Relaxed structures from a DFT study of the aqueous oxidation of the Si-Ge bond of Si(GeH3)(OH)2-GeH3 (a cluster model of SiGe) by H2O2 with F⁻; 3 further explicit waters, its parts already together, multistep oxidation

They can include metastable forms and fragments. Learned potentials proposed many of the starting structures.

The reactants' complex (1 F, 2 Ge, 16 H, 7 O and 1 Si atoms, charge -1, singlet), relaxed in B3LYP-D4 in a continuum of water:
27
pbc="F F F"
O -1.021 0.413 1.472
Si -0.362 -1.053 1.127
O -0.386 -1.38 -0.501
Ge 1.904 -1.178 1.92
Ge -1.769 -2.681 2.166
O 1.562 -0.354 -2.071
O 0.95 0.131 -3.285
F 0.05 2.495 0.524
O -1.599 0.317 -2.451
O 2.167 1.858 -0.785
O -1.651 2.839 -1.399
H -0.573 1.249 1.117
H 0.371 -1.059 -1.06
H 2.759 0.037 1.494
H 1.935 -1.235 3.465
H 2.614 -2.45 1.402
H -1.214 -4.107 1.96
H -3.201 -2.645 1.586
H -1.873 -2.437 3.688
H 1.816 0.495 -1.586
H -0.015 0.223 -3.025
H -1.675 1.224 -2.059
H -1.469 -0.279 -1.687
H 1.356 2.117 -0.253
H 2.835 1.622 -0.124
H -2.498 3.082 -0.998
H -1.012 2.755 -0.636

The products' complex (1 F, 2 Ge, 16 H, 7 O and 1 Si atoms, charge -1, singlet), relaxed in B3LYP-D4 in a continuum of water:
27
pbc="F F F"
O 0.229 1.264 -2.124
Si 0.222 1.412 -0.496
O 1.514 0.625 0.17
Ge 0.383 3.714 0.09
Ge -2.083 0.803 1.66
O -1.175 0.753 0.075
O 0.259 -3.033 0.502
F 0.354 -1.124 -2.965
O 2.126 -1.653 -1.109
O -1.468 -1.795 -1.184
O 0.95 -1.084 2.406
H 0.274 0.33 -2.517
H 1.819 -0.209 -0.296
H 1.64 4.368 -0.523
H -0.847 4.504 -0.405
H 0.462 3.892 1.621
H -2.402 -0.661 1.978
H -3.342 1.636 1.38
H -1.162 1.462 2.695
H -1.522 -0.932 -0.725
H 0.072 -3.978 0.605
H 1.632 -2.276 -0.535
H 1.517 -1.517 -1.885
H -0.83 -1.616 -1.926
H -0.452 -2.67 -0.091
H 0.672 -1.832 1.836
H 1.157 -0.38 1.76

An intermediate (1 F, 2 Ge, 16 H, 7 O and 1 Si atoms, charge -1, singlet), relaxed in B3LYP-D4 in a continuum of water:
27
pbc="F F F"
O 0.85 0.883 -1.079
Si 1.018 -0.68 -0.42
O 0.235 -1.432 -1.814
Ge 3.153 -1.748 -0.701
Ge -0.612 -1.578 1.1
O -2.951 -0.485 -1.456
O -2.248 -0.928 -2.638
F 1.757 0.124 1.086
O 0.648 2.209 2.35
O -1.74 1.87 -1.132
O -1.96 2.477 1.559
H 1.285 1.565 -0.545
H 0.726 -1.337 -2.645
H 4.346 -0.774 -0.522
H 3.347 -2.425 -2.084
H 3.373 -2.869 0.349
H -1.56 -2.649 0.504
H -1.52 -0.482 1.711
H 0.083 -2.253 2.312
H -2.572 0.433 -1.313
H -1.331 -1.146 -2.29
H 1.061 1.421 1.924
H 0.734 2.055 3.303
H -0.811 1.543 -1.184
H -1.848 2.124 -0.183
H -1.028 2.362 1.875
H -2.437 1.72 1.934

An intermediate (1 F, 2 Ge, 16 H, 7 O and 1 Si atoms, charge -1, singlet), relaxed in B3LYP-D4 in a continuum of water:
27
pbc="F F F"
O -0.883 -0.646 -1.145
Si -0.644 0.881 -1.691
O 0.831 0.997 -2.367
Ge -1.185 2.549 -0.079
Ge -2.899 -0.848 1.468
O 1.806 -2.464 -0.535
O 0.906 -2.615 -1.65
F -1.642 1.115 -2.955
O 2.859 -0.023 -0.954
O 0.578 -1.447 1.783
O 2.134 0.782 1.492
H -1.451 -0.779 -0.317
H 2.308 -1.632 -0.756
H -2.693 2.526 0.229
H -0.813 3.942 -0.627
H -0.418 2.322 1.236
H -2.904 0.061 2.777
H -3.564 -2.125 2.152
H -4.253 -0.263 0.866
H 1.556 1.557 1.409
H 0.204 -1.937 -1.461
H 1.625 0.644 -1.879
H 3.779 0.177 -1.183
H 0.915 -1.888 0.972
H -0.365 -1.258 1.587
H 2.699 0.346 -0.039
H 1.517 0.025 1.667
